Relaxed structures: I41/amd Sn(110) on P6/mmm LaGa2(10-11)

2 cells of Sn(110) on 1 of LaGa2(10-11), with [1-1-1] along [1-210]; the film is strained by −2.0% and −3.6% in the plane and +2.4% along its normal. The learned potential PET-MAD placed the film on the substrate, for up to three pairs of terminations. DFT then relaxed up to 6 Å on each side of the interface, with the rest of the substrate held and the rest of the film rigid, and the same atoms of each slab alone.

The interface (10 Ga, 5 La and 12 Sn atoms), relaxed in r2SCAN+rVV10:
27
Lattice="4.2831 0 0 -2.1416 5.7984 0 0 0 38.4" pbc="T T F"
Ga 2.135 4.109 6.963
La -0.004 1.901 7.206
Ga -0.006 5.195 7.616
Ga 2.136 1.163 9.469
La 2.146 4.467 10.119
Ga -0.005 1.968 10.456
Ga 0 3.556 12.373
La 2.142 1.053 12.848
Ga 2.142 4.347 13.323
Ga 0.008 0.143 15.222
La 0.018 3.417 15.679
Ga 2.152 0.872 16.184
Ga 2.147 2.578 17.947
La 0.018 0.064 18.595
Ga -0.017 3.533 18.808
Sn 1.671 2.07 20.76
Sn 0.21 4.939 21.158
Sn -0.728 2.532 23.009
Sn -1.917 5.495 23.091
Sn 2.055 0.889 25.212
Sn 0.983 3.757 25.194
Sn -0.097 0.919 27.291
Sn -1.167 3.818 27.291
Sn 1.516 2.367 29.451
Sn 0.445 5.267 29.451
Sn -0.626 2.375 31.515
Sn -1.697 5.274 31.515

The slab of P6/mmm LaGa2(10-11) alone (10 Ga and 5 La atoms), relaxed in r2SCAN+rVV10:
15
Lattice="4.2831 0 0 -2.1416 5.7984 0 0 0 25.6" pbc="T T F"
Ga 2.135 4.109 6.903
La -0.004 1.901 7.145
Ga -0.006 5.195 7.555
Ga 2.136 1.163 9.408
La 2.146 4.467 10.058
Ga -0.005 1.968 10.395
Ga 0 3.556 12.312
La 2.142 1.053 12.788
Ga 2.142 4.347 13.263
Ga -0.001 0.151 15.151
La -0.002 3.389 15.613
Ga 2.142 0.864 16.188
Ga 2.142 2.61 18.01
La -0.002 0.079 18.53
Ga 0.001 3.635 18.794

The strained slab of I41/amd Sn(110) alone (12 Sn atoms), relaxed in r2SCAN+rVV10:
12
Lattice="4.2831 0 0 -2.1416 5.7984 0 0 0 24" pbc="T T F"
Sn 2.74 0.333 6.703
Sn 1.669 3.232 6.702
Sn -0.337 2.432 8.709
Sn -1.408 5.331 8.709
Sn 2.037 1.65 10.917
Sn 0.967 4.549 10.917
Sn -0.038 1.161 13.036
Sn -1.109 4.06 13.036
Sn 1.575 2.609 15.195
Sn 0.504 5.508 15.195
Sn -0.568 2.616 17.259
Sn -1.639 5.515 17.259
